Relaxed structures from a DFT study of the etch step (*O)Si(OH)3 + HF(g) → *OH + SiF(OH)3(g) (HF breaking the last Si-O back bond; once the site has reacted with 2 H2O) on α-cristobalite SiO2(101) with 4.9 single silanols per nm²

They can include metastable forms, forms that only their symmetry keeps from distorting, and reference structures, such as a clean host or a free molecule. Many lattices were held, and may come from another functional. Learned potentials proposed many of the starting structures, and made any amorphous part.

A slab (1 F, 21 H, 66 O and 32 Si atoms), relaxed in r2SCAN+rVV10 with the first 40 atoms held:
120
Lattice="12.8567 0 0 -2.0524 12.6918 0 0 0 25" pbc="T T F"
H 7.08 2.814 6
H 3.353 5.987 6
H -0.375 9.16 6
H 8.755 12.333 6
H 1.73 0.184 6.474
H 10.859 3.357 6.474
H 7.132 6.53 6.474
H 3.405 9.703 6.474
O 5.86 1.102 7.332
O 2.133 4.275 7.332
O 11.262 7.448 7.332
O 7.535 10.621 7.332
Si 6.589 2.542 7.355
Si 2.862 5.715 7.355
Si -0.866 8.888 7.355
Si 8.264 12.061 7.355
Si 2.254 0.295 7.843
O 9.267 0.518 7.774
Si 11.383 3.467 7.843
O 5.539 3.691 7.774
Si 7.656 6.64 7.843
O 1.812 6.864 7.774
Si 3.929 9.813 7.843
O 10.941 10.037 7.774
O 0 2.816 7.898
O 9.129 5.989 7.898
O 5.402 9.162 7.898
O 1.675 12.335 7.898
Si 5.232 0.017 8.345
O 2.383 1.84 8.29
Si 1.505 3.19 8.345
O 11.512 5.013 8.29
Si 10.634 6.363 8.345
O 7.785 8.186 8.29
Si 6.907 9.536 8.345
O 4.058 11.358 8.29
O 7.806 2.577 8.414
O 4.078 5.75 8.414
O 0.351 8.923 8.414
O 9.481 12.096 8.414
Si 1.646 8.063 8.848
Si 10.772 11.239 8.838
Si 9.113 1.72 8.851
O 10.409 2.682 8.864
Si 5.377 4.895 8.852
O 6.683 5.844 8.868
O 2.95 9.02 8.869
O -0.769 12.182 8.869
O 1.557 3.911 9.781
O 10.66 7.01 9.823
O 6.976 10.138 9.836
O 5.225 0.547 9.893
O 8.975 1.14 10.349
O 1.421 7.464 10.331
O 10.485 10.661 10.312
O 5.187 4.325 10.36
O 0.378 2.105 11.2
Si 0.956 3.612 11.236
O 9.271 5.319 11.252
Si 10.034 6.748 11.286
O 5.5 8.493 11.282
Si 6.339 9.88 11.294
Si 4.59 0.436 11.377
O 3.558 1.681 11.575
O -0.174 4.698 11.611
O 5.289 11.073 11.635
O 1.767 11.713 11.574
O 9.017 7.935 11.668
Si 9.581 1.356 11.839
Si 1.953 7.606 11.849
O -0.318 10.064 11.796
Si 11.098 10.806 11.792
O 11.091 0.802 11.946
Si 5.742 4.527 11.865
H 5.718 11.92 11.909
O 3.435 6.992 11.981
O 7.202 3.885 12.065
O -1.501 12.35 12.203
Si 12.632 1.076 12.303
O 9.608 2.912 12.265
O 2.148 3.781 12.318
O 5.825 6.073 12.306
O 2.064 9.167 12.284
Si 8.743 4.271 12.374
O 11.222 6.754 12.383
Si 4.943 7.429 12.373
O 7.496 9.884 12.415
Si 1.127 10.476 12.378
O 5.678 0.587 12.57
Si 3.364 2.808 12.729
O 8.654 0.431 12.781
Si -0.359 5.841 12.752
O 0.946 6.8 12.825
Si 8.84 9.075 12.815
O 10.109 10.083 12.835
O 4.736 3.705 12.874
H 4.552 10.916 13.116
H 8.25 0.74 13.624
O -0.04 1.741 13.778
O 8.847 4.915 13.854
O 5.096 8.007 13.877
O 0.932 10.924 13.95
O 4.164 11.111 14.004
H 0.873 1.779 14.11
H 4.722 8.863 14.119
Si 3.802 12.686 14.095
O 2.94 2.193 14.159
O -0.709 5.144 14.178
H 9.729 5.071 14.217
H -0.377 4.252 14.332
O 8.76 8.458 14.303
H 5.452 3.497 14.353
H 8.036 7.857 14.505
H 0.419 10.318 14.494
H 3.517 1.507 14.576
O 7.033 0.86 14.809
H 1.798 12.141 14.772
O 4.478 0.185 14.954
H 6.776 1.764 15.071
F 5.902 3.281 15.163

A slab (1 F, 21 H, 66 O and 32 Si atoms), relaxed in r2SCAN+rVV10 with the first 40 atoms held:
120
Lattice="12.8567 0 0 -2.0524 12.6918 0 0 0 25" pbc="T T F"
H 7.08 2.814 6
H 3.353 5.987 6
H -0.375 9.16 6
H 8.755 12.333 6
H 1.73 0.184 6.474
H 10.859 3.357 6.474
H 7.132 6.53 6.474
H 3.405 9.703 6.474
O 5.86 1.102 7.332
O 2.133 4.275 7.332
O 11.262 7.448 7.332
O 7.535 10.621 7.332
Si 6.589 2.542 7.355
Si 2.862 5.715 7.355
Si -0.866 8.888 7.355
Si 8.264 12.061 7.355
Si 2.254 0.295 7.843
O 9.267 0.518 7.774
Si 11.383 3.467 7.843
O 5.539 3.691 7.774
Si 7.656 6.64 7.843
O 1.812 6.864 7.774
Si 3.929 9.813 7.843
O 10.941 10.037 7.774
O 0 2.816 7.898
O 9.129 5.989 7.898
O 5.402 9.162 7.898
O 1.675 12.335 7.898
Si 5.232 0.017 8.345
O 2.383 1.84 8.29
Si 1.505 3.19 8.345
O 11.512 5.013 8.29
Si 10.634 6.363 8.345
O 7.785 8.186 8.29
Si 6.907 9.536 8.345
O 4.058 11.358 8.29
O 7.806 2.577 8.414
O 4.078 5.75 8.414
O 0.351 8.923 8.414
O 9.481 12.096 8.414
Si 9.113 1.723 8.842
Si 10.774 11.238 8.841
O 10.408 2.682 8.864
Si 5.379 4.894 8.853
O 6.681 5.848 8.863
Si 1.648 8.063 8.851
O 2.95 9.023 8.868
O -0.77 12.183 8.869
O 1.55 3.841 9.819
O 10.656 7.017 9.819
O 6.925 10.157 9.835
O 5.244 0.591 9.861
O 8.984 1.131 10.342
O 5.198 4.315 10.348
O 1.438 7.475 10.339
O 10.501 10.656 10.318
O 0.161 2.137 11.227
O 9.182 5.401 11.249
Si 4.599 0.465 11.337
Si 0.901 3.578 11.268
Si 10.006 6.793 11.277
O 5.519 8.473 11.302
Si 6.3 9.888 11.299
O 3.506 1.65 11.537
O 1.814 11.722 11.521
O -0.154 4.754 11.598
O 9.013 8.009 11.634
O 5.205 11.034 11.686
Si 9.536 1.428 11.833
O -0.308 10.127 11.849
Si 11.093 10.83 11.807
Si 5.708 4.492 11.877
Si 1.96 7.633 11.862
H 5.59 11.91 11.88
O 3.435 7.009 12.023
O 10.966 0.761 12.148
O 7.183 3.847 12.059
O 9.65 2.999 12.153
O -1.562 12.386 12.193
Si 8.707 4.306 12.345
O 5.824 6.044 12.302
O 2.07 9.196 12.283
H 6.575 0.987 12.407
Si 12.538 1.082 12.364
O 2.045 3.623 12.412
O 11.188 6.768 12.381
Si 4.961 7.407 12.399
O 7.485 9.962 12.395
Si 1.166 10.527 12.37
O 5.686 0.618 12.521
O 8.375 0.693 12.719
Si 3.365 2.74 12.741
Si -0.37 5.88 12.745
O 4.67 3.693 12.82
O 0.925 6.852 12.831
Si 8.813 9.125 12.798
O 10.098 10.109 12.851
H 4.49 10.933 13.316
H 8.382 0.648 13.686
O -0.062 1.717 13.839
O 8.826 4.881 13.852
O 5.154 7.986 13.896
O 1.046 11.034 13.932
H 4.812 8.873 14.113
H 0.852 1.687 14.163
O 3.049 2.031 14.165
H 9.71 5.074 14.19
O -0.724 5.182 14.169
O 8.667 8.481 14.271
O 4.332 10.701 14.258
H -0.315 4.334 14.372
H 7.879 7.954 14.441
H 0.597 10.43 14.533
H 3.747 1.515 14.605
H 2.014 12.096 14.817
F 7.301 0.295 15.168
O 2.689 12.634 15.288
Si 4.111 11.871 15.366
O 4.278 11.225 16.837
H 5.039 10.668 17.01

A slab (1 F, 21 H, 66 O and 32 Si atoms), relaxed in r2SCAN+rVV10 with the first 40 atoms held:
120
Lattice="12.8567 0 0 -2.0524 12.6918 0 0 0 25" pbc="T T F"
H 7.08 2.814 6
H 3.353 5.987 6
H -0.375 9.16 6
H 8.755 12.333 6
H 1.73 0.184 6.474
H 10.859 3.357 6.474
H 7.132 6.53 6.474
H 3.405 9.703 6.474
O 5.86 1.102 7.332
O 2.133 4.275 7.332
O 11.262 7.448 7.332
O 7.535 10.621 7.332
Si 6.589 2.542 7.355
Si 2.862 5.715 7.355
Si -0.866 8.888 7.355
Si 8.264 12.061 7.355
Si 2.254 0.295 7.843
O 9.267 0.518 7.774
Si 11.383 3.467 7.843
O 5.539 3.691 7.774
Si 7.656 6.64 7.843
O 1.812 6.864 7.774
Si 3.929 9.813 7.843
O 10.941 10.037 7.774
O 0 2.816 7.898
O 9.129 5.989 7.898
O 5.402 9.162 7.898
O 1.675 12.335 7.898
Si 5.232 0.017 8.345
O 2.383 1.84 8.29
Si 1.505 3.19 8.345
O 11.512 5.013 8.29
Si 10.634 6.363 8.345
O 7.785 8.186 8.29
Si 6.907 9.536 8.345
O 4.058 11.358 8.29
O 7.806 2.577 8.414
O 4.078 5.75 8.414
O 0.351 8.923 8.414
O 9.481 12.096 8.414
Si 9.112 1.719 8.845
Si 1.649 8.063 8.85
Si 10.774 11.239 8.841
O 10.405 2.685 8.865
Si 5.378 4.894 8.853
O 6.683 5.846 8.866
O 2.952 9.021 8.869
O -0.769 12.183 8.868
O 1.553 3.916 9.777
O 10.652 7 9.829
O 6.961 10.148 9.831
O 5.214 0.559 9.889
O 8.972 1.114 10.333
O 1.437 7.474 10.34
O 10.503 10.658 10.317
O 5.195 4.318 10.353
O 0.33 2.12 11.172
Si 0.929 3.619 11.224
O 9.24 5.362 11.309
Si 10.027 6.782 11.296
O 5.512 8.481 11.281
Si 6.314 9.889 11.284
Si 4.571 0.454 11.374
O 3.51 1.668 11.584
O -0.198 4.721 11.578
O 5.241 11.061 11.625
O 1.775 11.712 11.56
O 9.023 7.983 11.657
Si 9.579 1.333 11.818
O -0.313 10.077 11.84
Si 11.104 10.818 11.803
O 11.084 0.779 11.944
Si 5.708 4.495 11.88
Si 1.959 7.612 11.864
H 5.658 11.921 11.864
O 3.443 7.005 12.017
O 7.183 3.853 12.064
O 9.616 2.906 12.201
O -1.495 12.367 12.192
Si 12.623 1.084 12.289
O 2.097 3.775 12.325
Si 8.719 4.235 12.333
O 5.836 6.052 12.296
O 2.062 9.169 12.313
O 11.211 6.772 12.394
Si 4.967 7.411 12.375
O 7.479 9.931 12.398
Si 1.143 10.494 12.394
O 5.669 0.62 12.556
Si 3.333 2.816 12.734
Si -0.368 5.845 12.738
O 8.643 0.433 12.769
O 4.686 3.699 12.843
O 0.941 6.796 12.823
Si 8.814 9.119 12.807
O 10.098 10.105 12.843
H 4.58 10.983 13.183
H 8.248 0.756 13.613
O -0.048 1.761 13.757
O 8.825 4.778 13.887
O 5.172 7.998 13.876
O 1 10.977 13.961
Si 5.881 0.106 14.1
H 0.869 1.8 14.086
O -0.74 5.126 14.15
H 4.742 8.822 14.136
O 4.227 11.227 14.07
O 2.87 2.195 14.155
H 9.707 4.999 14.223
H -0.366 4.251 14.314
O 8.664 8.476 14.281
H 7.782 8.175 14.528
H 3.481 1.563 14.6
H 0.638 10.325 14.569
O 7.066 0.992 14.77
H 1.845 12.237 14.789
H 7.783 4.095 14.858
O 4.516 0.285 14.98
H 6.955 1.935 15.005
F 7.102 3.61 15.336

A slab (1 F, 21 H, 66 O and 32 Si atoms), relaxed in r2SCAN+rVV10 with the first 40 atoms held:
120
Lattice="12.8567 0 0 -2.0524 12.6918 0 0 0 25" pbc="T T F"
H 7.08 2.814 6
H 3.353 5.987 6
H -0.375 9.16 6
H 8.755 12.333 6
H 1.73 0.184 6.474
H 10.859 3.357 6.474
H 7.132 6.53 6.474
H 3.405 9.703 6.474
O 5.86 1.102 7.332
O 2.133 4.275 7.332
O 11.262 7.448 7.332
O 7.535 10.621 7.332
Si 6.589 2.542 7.355
Si 2.862 5.715 7.355
Si -0.866 8.888 7.355
Si 8.264 12.061 7.355
Si 2.254 0.295 7.843
O 9.267 0.518 7.774
Si 11.383 3.467 7.843
O 5.539 3.691 7.774
Si 7.656 6.64 7.843
O 1.812 6.864 7.774
Si 3.929 9.813 7.843
O 10.941 10.037 7.774
O 0 2.816 7.898
O 9.129 5.989 7.898
O 5.402 9.162 7.898
O 1.675 12.335 7.898
Si 5.232 0.017 8.345
O 2.383 1.84 8.29
Si 1.505 3.19 8.345
O 11.512 5.013 8.29
Si 10.634 6.363 8.345
O 7.785 8.186 8.29
Si 6.907 9.536 8.345
O 4.058 11.358 8.29
O 7.806 2.577 8.414
O 4.078 5.75 8.414
O 0.351 8.923 8.414
O 9.481 12.096 8.414
Si 9.111 1.718 8.843
Si 1.649 8.06 8.846
Si 10.779 11.24 8.846
O 10.404 2.685 8.866
Si 5.378 4.893 8.852
O 6.683 5.846 8.866
O 2.95 9.02 8.868
O -0.771 12.191 8.865
O 1.532 3.928 9.77
O 10.659 7.003 9.828
O 6.929 10.156 9.835
O 5.204 0.585 9.881
O 8.966 1.103 10.325
O 5.206 4.3 10.346
O 1.431 7.426 10.314
O 10.566 10.667 10.338
O 0.267 2.177 11.187
Si 0.893 3.666 11.215
O 5.504 8.455 11.248
Si 4.517 0.47 11.347
O 9.205 5.403 11.306
Si 10.009 6.812 11.285
Si 6.258 9.887 11.282
O 1.7 11.736 11.469
O 3.466 1.697 11.568
O -0.219 4.787 11.563
O 9.024 8.037 11.618
O 5.172 11.031 11.664
Si 9.554 1.345 11.813
Si 1.963 7.614 11.829
Si -1.751 10.871 11.848
Si 5.707 4.491 11.875
H 5.567 11.902 11.888
O 11.052 0.779 11.97
O 3.43 6.977 12.015
O -0.324 10.138 12.027
O 9.624 2.931 12.146
O 7.183 3.856 12.093
O 2.101 9.191 12.154
O -1.51 12.428 12.209
Si 12.584 1.132 12.307
O 2.074 3.829 12.3
Si 8.723 4.249 12.321
O 5.839 6.05 12.265
O 11.172 6.814 12.411
Si 4.951 7.4 12.354
O 7.418 9.925 12.409
Si 1.2 10.507 12.392
O 5.596 0.617 12.551
Si 3.297 2.854 12.711
Si -0.386 5.904 12.731
O 8.588 0.489 12.773
O 4.671 3.703 12.832
O 0.918 6.858 12.814
Si 8.782 9.156 12.772
O 10.035 10.178 12.841
H 4.547 10.952 13.425
H 8.191 0.851 13.599
O -0.092 1.814 13.773
O 4.998 8.055 13.833
O 8.896 4.771 13.879
O 1.32 10.862 13.989
Si 5.819 0.216 14.12
H 0.828 1.866 14.093
O 2.803 2.265 14.136
O -0.765 5.173 14.14
H 9.81 4.871 14.191
H 5.853 8.215 14.248
O 8.504 8.477 14.22
O 4.15 11.337 14.228
H -0.34 4.327 14.328
H 2.146 10.507 14.358
H 3.429 1.676 14.619
O 7 1.144 14.735
H 9.242 8.107 14.71
H 1.771 12.413 14.845
H 7.8 4.179 14.853
O 4.464 0.442 15.013
H 6.885 2.087 14.966
F 7.082 3.751 15.329

A slab (1 F, 21 H, 66 O and 32 Si atoms), relaxed in r2SCAN+rVV10 with the first 40 atoms held:
120
Lattice="12.8567 0 0 -2.0524 12.6918 0 0 0 25" pbc="T T F"
H 7.08 2.814 6
H 3.353 5.987 6
H -0.375 9.16 6
H 8.755 12.333 6
H 1.73 0.184 6.474
H 10.859 3.357 6.474
H 7.132 6.53 6.474
H 3.405 9.703 6.474
O 5.86 1.102 7.332
O 2.133 4.275 7.332
O 11.262 7.448 7.332
O 7.535 10.621 7.332
Si 6.589 2.542 7.355
Si 2.862 5.715 7.355
Si -0.866 8.888 7.355
Si 8.264 12.061 7.355
Si 2.254 0.295 7.843
O 9.267 0.518 7.774
Si 11.383 3.467 7.843
O 5.539 3.691 7.774
Si 7.656 6.64 7.843
O 1.812 6.864 7.774
Si 3.929 9.813 7.843
O 10.941 10.037 7.774
O 0 2.816 7.898
O 9.129 5.989 7.898
O 5.402 9.162 7.898
O 1.675 12.335 7.898
Si 5.232 0.017 8.345
O 2.383 1.84 8.29
Si 1.505 3.19 8.345
O 11.512 5.013 8.29
Si 10.634 6.363 8.345
O 7.785 8.186 8.29
Si 6.907 9.536 8.345
O 4.058 11.358 8.29
O 7.806 2.577 8.414
O 4.078 5.75 8.414
O 0.351 8.923 8.414
O 9.481 12.096 8.414
Si 9.112 1.72 8.849
Si 5.378 4.894 8.847
Si 1.648 8.061 8.845
Si 10.776 11.238 8.85
O 10.409 2.681 8.864
O 6.682 5.846 8.867
O 2.949 9.021 8.868
O -0.771 12.188 8.866
O 1.533 3.918 9.775
O 10.678 7.017 9.817
O 6.932 10.169 9.828
O 5.21 0.57 9.887
O 8.958 1.148 10.348
O 5.203 4.3 10.348
O 1.436 7.422 10.312
O 10.541 10.672 10.341
O 0.329 2.143 11.224
Si 0.915 3.649 11.228
O 9.225 5.351 11.213
O 5.484 8.489 11.235
Si 10.009 6.77 11.257
Si 6.267 9.908 11.277
Si 4.532 0.459 11.355
O 1.672 11.752 11.493
O 3.52 1.723 11.566
O -0.207 4.752 11.589
O 8.994 7.971 11.595
O 5.195 11.059 11.668
Si 9.544 1.381 11.843
Si 1.953 7.619 11.83
Si 5.74 4.533 11.853
Si 11.069 10.835 11.862
H 5.597 11.92 11.922
O 11.047 0.817 11.967
O 3.425 6.996 12.032
O -0.345 10.124 11.998
O 7.197 3.902 12.115
O 9.605 2.946 12.247
O 5.839 6.088 12.241
O 2.087 9.199 12.15
Si 12.58 1.117 12.331
O 2.116 3.843 12.293
Si 4.946 7.437 12.348
O -1.558 12.388 12.263
Si 8.745 4.305 12.358
O 11.165 6.778 12.39
O 7.436 9.923 12.392
Si 1.168 10.502 12.389
O 5.607 0.589 12.564
Si 3.323 2.862 12.71
Si -0.387 5.889 12.738
O 8.587 0.497 12.793
O 0.909 6.857 12.807
Si 8.759 9.078 12.76
O 10.018 10.095 12.84
O 4.708 3.742 12.86
H 4.532 10.891 13.408
H 8.188 0.859 13.617
O -0.105 1.81 13.796
O 8.948 4.992 13.821
O 5.022 8.078 13.83
O 1.26 10.836 13.994
Si 5.805 0.141 14.127
H 0.805 1.846 14.135
O 2.874 2.285 14.147
H 9.847 4.951 14.18
O -0.739 5.177 14.159
H 5.888 8.245 14.22
O 8.448 8.35 14.176
O 4.123 11.262 14.213
H -0.352 4.311 14.334
H 8.761 7.447 14.303
H 5.374 3.647 14.357
H 2.045 10.424 14.387
H 3.47 1.642 14.605
O 6.966 1.077 14.775
H 1.736 12.35 14.812
O 4.432 0.376 14.992
H 6.697 1.982 15.028
F 5.844 3.491 15.171

A slab (1 F, 21 H, 66 O and 32 Si atoms), relaxed in r2SCAN+rVV10 with the first 40 atoms held:
120
Lattice="12.8567 0 0 -2.0524 12.6918 0 0 0 25" pbc="T T F"
H 7.08 2.814 6
H 3.353 5.987 6
H -0.375 9.16 6
H 8.755 12.333 6
H 1.73 0.184 6.474
H 10.859 3.357 6.474
H 7.132 6.53 6.474
H 3.405 9.703 6.474
O 5.86 1.102 7.332
O 2.133 4.275 7.332
O 11.262 7.448 7.332
O 7.535 10.621 7.332
Si 6.589 2.542 7.355
Si 2.862 5.715 7.355
Si -0.866 8.888 7.355
Si 8.264 12.061 7.355
Si 2.254 0.295 7.843
O 9.267 0.518 7.774
Si 11.383 3.467 7.843
O 5.539 3.691 7.774
Si 7.656 6.64 7.843
O 1.812 6.864 7.774
Si 3.929 9.813 7.843
O 10.941 10.037 7.774
O 0 2.816 7.898
O 9.129 5.989 7.898
O 5.402 9.162 7.898
O 1.675 12.335 7.898
Si 5.232 0.017 8.345
O 2.383 1.84 8.29
Si 1.505 3.19 8.345
O 11.512 5.013 8.29
Si 10.634 6.363 8.345
O 7.785 8.186 8.29
Si 6.907 9.536 8.345
O 4.058 11.358 8.29
O 7.806 2.577 8.414
O 4.078 5.75 8.414
O 0.351 8.923 8.414
O 9.481 12.096 8.414
Si 9.113 1.72 8.85
Si 1.647 8.063 8.848
Si 10.772 11.239 8.838
O 10.409 2.682 8.864
Si 5.377 4.895 8.851
O 6.683 5.845 8.868
O 2.95 9.021 8.869
O -0.769 12.182 8.869
O 1.558 3.912 9.78
O 10.658 7.008 9.824
O 6.975 10.143 9.833
O 5.226 0.547 9.893
O 8.971 1.135 10.345
O 1.426 7.466 10.332
O 10.485 10.663 10.312
O 5.187 4.324 10.359
O 0.368 2.111 11.195
Si 0.952 3.616 11.234
O 9.26 5.334 11.265
Si 10.032 6.757 11.289
O 5.501 8.496 11.277
Si 6.334 9.886 11.289
Si 4.589 0.44 11.377
O 3.557 1.685 11.572
O -0.176 4.706 11.604
O 5.278 11.075 11.627
O 1.765 11.717 11.574
O 9.022 7.953 11.665
Si 9.578 1.358 11.834
O -0.32 10.07 11.801
Si 11.097 10.812 11.793
O 11.086 0.799 11.94
Si 5.741 4.527 11.864
Si 1.954 7.611 11.852
H 5.703 11.925 11.893
O 3.437 7 11.99
O 7.199 3.881 12.067
O 9.611 2.917 12.247
O -1.502 12.357 12.2
Si 12.625 1.08 12.298
O 2.142 3.781 12.317
O 5.827 6.075 12.299
O 2.062 9.171 12.286
Si 8.74 4.271 12.377
O 11.221 6.759 12.385
Si 4.949 7.431 12.371
O 7.491 9.898 12.41
Si 1.127 10.482 12.379
O 5.676 0.591 12.571
Si 3.36 2.81 12.728
O 8.648 0.44 12.779
Si -0.359 5.844 12.751
O 0.945 6.804 12.825
Si 8.833 9.09 12.814
O 10.105 10.093 12.838
O 4.73 3.71 12.872
H 4.56 10.925 13.12
H 8.252 0.751 13.624
O -0.053 1.75 13.772
O 8.843 4.89 13.866
O 5.119 8.011 13.873
O 0.939 10.933 13.951
O 4.18 11.124 14.011
Si 5.86 0.005 14.098
H 0.857 1.779 14.112
H 4.731 8.86 14.123
O 2.938 2.193 14.157
O -0.702 5.141 14.174
H 9.722 5.066 14.227
H 5.443 3.507 14.35
H -0.387 4.24 14.313
O 8.737 8.471 14.3
H 7.956 7.954 14.52
H 0.451 10.315 14.505
H 3.517 1.511 14.577
O 7.036 0.877 14.81
H 1.804 12.148 14.773
O 4.484 0.191 14.958
H 6.777 1.782 15.069
F 5.891 3.292 15.161

A slab (18 H, 63 O and 31 Si atoms), relaxed in r2SCAN+rVV10 with the first 40 atoms held:
112
Lattice="12.8567 0 0 -2.0524 12.6918 0 0 0 25" pbc="T T F"
H 7.08 2.814 6
H 3.353 5.987 6
H -0.375 9.16 6
H 8.755 12.333 6
H 1.73 0.184 6.474
H 10.859 3.357 6.474
H 7.132 6.53 6.474
H 3.405 9.703 6.474
O 5.86 1.102 7.332
O 2.133 4.275 7.332
O 11.262 7.448 7.332
O 7.535 10.621 7.332
Si 6.589 2.542 7.355
Si 2.862 5.715 7.355
Si -0.866 8.888 7.355
Si 8.264 12.061 7.355
Si 2.254 0.295 7.843
O 9.267 0.518 7.774
Si 11.383 3.467 7.843
O 5.539 3.691 7.774
Si 7.656 6.64 7.843
O 1.812 6.864 7.774
Si 3.929 9.813 7.843
O 10.941 10.037 7.774
O 0 2.816 7.898
O 9.129 5.989 7.898
O 5.402 9.162 7.898
O 1.675 12.335 7.898
Si 5.232 0.017 8.345
O 2.383 1.84 8.29
Si 1.505 3.19 8.345
O 11.512 5.013 8.29
Si 10.634 6.363 8.345
O 7.785 8.186 8.29
Si 6.907 9.536 8.345
O 4.058 11.358 8.29
O 7.806 2.577 8.414
O 4.078 5.75 8.414
O 0.351 8.923 8.414
O 9.481 12.096 8.414
Si 9.109 1.722 8.841
Si 1.648 8.067 8.849
Si 10.779 11.238 8.844
O 10.408 2.678 8.867
Si 5.378 4.893 8.853
O 6.682 5.845 8.865
O 2.955 9.016 8.867
O -0.772 12.191 8.866
O 5.284 0.623 9.846
O 1.537 3.846 9.817
O 10.648 7.003 9.826
O 6.921 10.152 9.837
O 8.949 1.13 10.341
O 5.186 4.31 10.347
O 1.41 7.506 10.344
O 10.557 10.654 10.33
O 0.098 2.163 11.215
O 5.577 8.382 11.246
Si 4.577 0.44 11.286
Si 0.867 3.59 11.255
O 9.155 5.407 11.273
Si 9.99 6.796 11.282
Si 6.273 9.85 11.289
O 1.8 11.684 11.339
O 3.451 1.605 11.469
O -0.169 4.779 11.588
O 9.01 8.025 11.628
O 5.113 10.902 11.691
Si 9.492 1.415 11.831
Si -1.754 10.858 11.837
Si 5.667 4.448 11.889
Si 1.936 7.662 11.865
O 3.409 7.02 11.986
O -0.298 10.18 11.99
H 5.423 11.755 12.029
O 7.152 3.833 12.082
O 10.923 0.756 12.159
O 9.605 2.984 12.157
O -1.589 12.426 12.195
O 2.064 9.211 12.325
Si 12.492 1.107 12.358
O 2.017 3.61 12.395
Si 8.676 4.301 12.357
O 5.76 5.99 12.355
O 11.167 6.774 12.391
Si 4.943 7.378 12.351
O 7.45 9.951 12.399
Si 1.221 10.592 12.371
O 5.58 0.619 12.54
H 6.513 0.869 12.479
Si 3.312 2.678 12.682
Si -0.382 5.895 12.745
O 8.351 0.664 12.755
O 4.624 3.617 12.802
O 0.909 6.869 12.834
Si 8.798 9.142 12.79
O 10.063 10.149 12.845
H 8.577 0.504 13.677
O -0.114 1.759 13.829
O 5.117 8.009 13.842
O 1.314 11.286 13.848
O 8.809 4.865 13.868
H 4.753 8.889 13.979
H 0.811 1.744 14.127
O 2.949 1.91 14.077
H 3.414 1.08 14.244
H 9.694 5.094 14.181
O -0.723 5.178 14.165
H -0.359 4.299 14.319
O 8.678 8.495 14.267
H 7.895 7.965 14.45
H 1.01 10.762 14.594
